Relaxed structures: Fm-3m YH2(111) on Fm-3m CaF2(111)

1 cell of YH2(111) on 1 of CaF2(111), with [01-1] along [10-1]; the film is strained by +4.5% and +4.5% in the plane and −1.2% along its normal. The learned potential PET-MAD placed the film on the substrate, for up to three pairs of terminations. DFT then relaxed up to 6 Å on each side of the interface, with the rest of the substrate held and the rest of the film rigid, and the same atoms of each slab alone.

The interface (6 Ca, 12 F, 8 H and 4 Y atoms), relaxed in r2SCAN+rVV10:
30
Lattice="3.8374 0 0 -1.9187 3.3233 0 0 0 43.2" pbc="T T F"
F 0.004 0.002 6.914
Ca 1.921 1.106 7.723
F 0.004 2.216 8.513
F 1.919 1.107 10.056
Ca -0.004 2.215 10.84
F 1.919 3.322 11.628
F 0 2.216 13.199
Ca 0 0 13.983
F 1.919 1.108 14.766
F 0 0 16.332
Ca 1.919 1.108 17.116
F 0 2.216 17.899
F 1.92 1.107 19.471
Ca 0.002 2.215 20.253
F -1.917 3.323 21.037
F 0.003 2.214 22.607
Ca -1.915 3.322 23.392
F 1.922 1.106 24.177
H -1.915 3.322 25.756
Y 1.924 1.105 26.564
H 0.003 2.214 27.121
H 1.921 1.108 28.778
Y -0.001 2.217 29.43
H 0.002 0 30.17
H -0.009 2.222 31.679
Y 3.831 0.006 32.395
H 1.91 1.113 33.121
H 3.827 0.001 34.703
Y 1.913 1.113 35.305
H -0.013 2.228 36.196

The strained slab of Fm-3m YH2(111) alone (8 H and 4 Y atoms), relaxed in r2SCAN+rVV10:
12
Lattice="3.8374 0 0 -1.9187 3.3233 0 0 0 24" pbc="T T F"
H -1.902 3.32 6.784
Y 1.937 1.104 7.676
H 0.016 2.213 8.224
H 1.936 1.105 9.84
Y 0.014 2.214 10.514
H -1.903 3.321 11.253
H 0.012 2.216 12.765
Y 0.015 0 13.481
H 1.931 1.107 14.207
H -1.909 3.319 15.788
Y 1.934 1.108 16.39
H 0.008 2.222 17.281
